Relaxed surfaces of Te3Sr4BiLi (Pmmn)

Miller indices refer to the conventional cell with roughly a = 4.8 Å, b = 16.0 Å, c = 8.3 Å. A slab's termination, or an adsorbate's site, needn't be the most stable one. Unless it was free, the lattice is the bulk crystal's, which may come from another functional.

A (001) slab (4 Bi, 4 Li, 16 Sr and 12 Te atoms), relaxed in r2SCAN:
36
Lattice="4.7779 0 0 0 16.0603 0 0 0 33.2149" pbc="T T F"
Te 3.583 12.045 7.874
Sr 1.194 10.027 9.089
Sr 1.194 14.063 9.089
Te 3.583 8.086 10.379
Te 3.583 16.005 10.379
Li 3.583 12.045 10.524
Sr 1.194 1.731 11.789
Sr 1.194 6.299 11.789
Bi 1.194 12.045 11.923
Bi 3.583 4.015 12.997
Sr 3.583 9.958 13.226
Sr 3.583 14.133 13.226
Li 1.194 4.015 14.407
Te 1.194 0.019 14.604
Te 1.194 8.012 14.604
Sr 3.583 1.918 15.917
Sr 3.583 6.112 15.917
Te 3.583 12.045 16.067
Te 1.194 4.015 17.148
Sr 1.194 9.948 17.298
Sr 1.194 14.142 17.298
Te 3.583 8.049 18.611
Te 3.583 16.042 18.611
Li 3.583 12.045 18.808
Sr 1.194 1.928 19.989
Sr 1.194 6.102 19.989
Bi 1.194 12.045 20.218
Bi 3.583 4.015 21.292
Sr 3.583 9.761 21.426
Sr 3.583 14.33 21.426
Li 1.194 4.015 22.691
Te 1.194 0.056 22.836
Te 1.194 7.975 22.836
Sr 3.583 1.997 24.126
Sr 3.583 6.033 24.126
Te 1.194 4.015 25.341

A (101) slab (6 Bi, 6 Li, 24 Sr and 18 Te atoms), relaxed in r2SCAN:
54
Lattice="9.5462 0 0 0 16.0603 0 0 0 31.961" pbc="T T F"
Li 5.974 12.045 7.803
Bi 3.635 12.045 9.198
Te 8.259 12.045 9.223
Sr 1.169 10.057 10.531
Sr 1.169 14.034 10.531
Sr 6 10.017 10.665
Sr 6 14.073 10.665
Te 8.388 8.055 11.817
Te 8.388 16.036 11.817
Te 3.566 8.049 11.889
Li 3.584 12.045 11.945
Te 3.566 16.042 11.889
Sr 6.026 1.78 13.163
Sr 6.026 6.25 13.163
Sr 1.153 1.789 13.337
Sr 1.153 6.241 13.337
Bi 1.218 12.045 13.361
Te 5.913 12.045 13.391
Te 3.626 4.015 14.382
Bi 8.337 4.015 14.391
Sr 8.334 9.983 14.605
Sr 8.334 14.107 14.605
Sr 3.591 9.916 14.666
Sr 3.591 14.175 14.666
Li 5.977 4.015 15.826
Te 5.975 0.042 15.931
Te 5.975 7.988 15.931
Te 1.18 8.072 16.03
Te 1.18 16.018 16.03
Li 1.178 12.045 16.135
Sr 3.564 1.886 17.295
Sr 3.564 6.144 17.295
Sr 8.367 1.953 17.356
Sr 8.367 6.077 17.356
Te 3.529 12.045 17.579
Bi 8.364 12.045 17.57
Te 1.242 4.015 18.57
Bi 5.936 4.015 18.6
Sr 6.002 9.819 18.624
Sr 6.002 14.272 18.624
Sr 1.129 9.81 18.798
Sr 1.129 14.28 18.798
Li 3.571 4.015 20.016
Te 3.589 0.019 20.072
Te 8.313 0.024 20.144
Te 3.589 8.011 20.072
Te 8.313 8.006 20.144
Sr 1.155 1.987 21.296
Sr 1.155 6.043 21.296
Sr 5.985 2.027 21.43
Sr 5.985 6.003 21.43
Te 8.443 4.015 22.738
Bi 3.52 4.015 22.763
Li 1.181 4.015 24.158

A (012) slab (6 Bi, 6 Li, 24 Sr and 18 Te atoms), relaxed in r2SCAN with the first 30 atoms held:
54
Lattice="4.7779 0 0 0 33.1669 0 0 0 30.6521" pbc="T T F"
Li 1.194 19.953 12.31
Sr 1.194 30.46 12.43
Sr 3.583 13.872 12.516
Sr 1.194 5.728 13.093
Sr 3.583 22.358 13.166
Te 1.194 16.104 13.328
Te 3.583 32.617 13.322
Sr 1.194 26.363 13.484
Sr 3.583 9.826 13.557
Sr 1.194 1.682 14.134
Sr 3.583 18.261 14.221
Li 3.583 28.767 14.34
Te 1.194 20.632 14.948
Bi 3.583 4.059 14.989
Te 1.194 8.262 15.346
Te 3.583 24.904 15.306
Te 3.583 12.535 15.704
Bi 1.194 29.108 15.663
Li 1.194 4.399 16.312
Sr 1.194 14.906 16.431
Sr 3.583 31.485 16.518
Sr 1.194 23.341 17.095
Sr 3.583 6.804 17.168
Te 1.194 0.55 17.33
Te 3.583 17.063 17.324
Sr 1.194 10.809 17.486
Sr 3.583 27.439 17.559
Sr 1.194 19.295 18.136
Sr 3.583 2.707 18.223
Li 3.583 13.214 18.342
Te 3.583 10.471 7.854
Sr 1.194 12.704 8.517
Te 3.583 14.964 9.236
Sr 1.194 21.402 9.46
Sr 1.194 8.795 9.58
Sr 1.194 16.97 10.173
Li 3.583 11.127 10.428
Bi 3.583 19.504 10.766
Te 3.583 7.259 11.281
Te 1.194 23.676 11.43
Bi 1.194 11.556 11.756
Te 3.583 28.172 11.816
Te 1.194 4.995 18.836
Bi 3.583 21.611 18.896
Te 3.583 9.491 19.222
Te 1.194 25.908 19.371
Bi 1.194 13.663 19.886
Li 1.194 22.04 20.224
Sr 3.583 16.197 20.479
Sr 3.583 24.371 21.072
Sr 3.583 11.765 21.192
Te 1.194 18.203 21.416
Sr 3.583 20.463 22.135
Te 1.194 22.696 22.798

A (103) slab (10 Bi, 10 Li, 40 Sr and 30 Te atoms), relaxed in r2SCAN:
90
Lattice="16.0603 0 0 0 16.5456 0 0 0 27.4138" pbc="T T F"
Li 12.045 8.491 7.651
Bi 12.045 11.229 7.746
Te 4.015 5.13 7.849
Te 8.037 16.517 7.789
Te 16.054 16.517 7.789
Sr 9.866 13.855 7.991
Sr 14.225 13.855 7.991
Sr 1.871 2.566 8.054
Sr 6.159 2.566 8.054
Te 12.045 7.163 9.983
Bi 4.015 1.202 10.22
Sr 9.829 1.394 10.203
Sr 14.261 1.394 10.203
Te 0.048 4.124 10.152
Te 7.983 4.124 10.152
Sr 2.031 6.734 10.156
Sr 5.999 6.734 10.156
Te 4.015 9.39 10.209
Te 8.049 12.452 10.205
Li 12.045 12.529 10.179
Te 16.041 12.452 10.205
Bi 12.045 15.292 10.161
Li 4.015 3.96 10.263
Sr 10.026 9.791 10.252
Sr 14.065 9.791 10.252
Sr 1.772 15.259 10.284
Sr 6.258 15.259 10.284
Sr 9.998 5.611 12.303
Sr 14.093 5.611 12.303
Sr 1.959 10.942 12.324
Sr 6.071 10.942 12.324
Bi 12.045 2.812 12.449
Te 0.053 8.245 12.391
Te 7.977 8.245 12.391
Te 12.045 11.178 12.537
Te 4.015 13.722 12.459
Li 12.045 0.094 12.588
Sr 1.881 2.758 12.639
Sr 6.149 2.758 12.639
Bi 4.015 5.419 12.627
Li 4.015 8.166 12.604
Sr 9.928 13.83 12.588
Sr 14.163 13.83 12.588
Te 8.111 0.044 12.651
Te 15.979 0.044 12.651
Li 12.045 4.252 14.81
Bi 12.045 6.998 14.787
Sr 9.911 9.659 14.774
Sr 14.18 9.659 14.774
Li 4.015 12.324 14.826
Te 0.081 12.373 14.763
Te 7.949 12.373 14.763
Sr 1.897 15.133 14.826
Sr 6.133 15.133 14.826
Te 4.015 1.239 14.876
Te 8.083 4.173 15.023
Te 16.007 4.173 15.023
Bi 4.015 9.605 14.965
Te 12.045 15.241 14.955
Sr 9.989 1.476 15.089
Sr 14.102 1.476 15.089
Sr 1.968 6.806 15.111
Sr 6.062 6.806 15.111
Sr 9.802 13.704 17.13
Sr 14.288 13.704 17.13
Sr 1.996 2.627 17.162
Sr 6.034 2.627 17.162
Te 12.045 3.027 17.204
Li 12.045 8.458 17.151
Sr 1.799 11.023 17.211
Sr 6.231 11.023 17.211
Bi 12.045 11.216 17.193
Li 4.015 16.434 17.235
Te 0.019 16.511 17.209
Te 8.011 16.511 17.209
Sr 10.061 5.683 17.258
Sr 14.029 5.683 17.258
Te 8.078 8.294 17.262
Te 16.013 8.294 17.262
Bi 4.015 13.671 17.253
Te 4.015 5.255 17.431
Sr 9.901 9.852 19.36
Sr 14.19 9.852 19.36
Sr 1.836 15.108 19.423
Sr 6.195 15.108 19.423
Te 12.045 7.288 19.565
Te 0.007 12.447 19.624
Te 8.023 12.447 19.624
Bi 4.015 1.188 19.668
Li 4.015 3.926 19.762
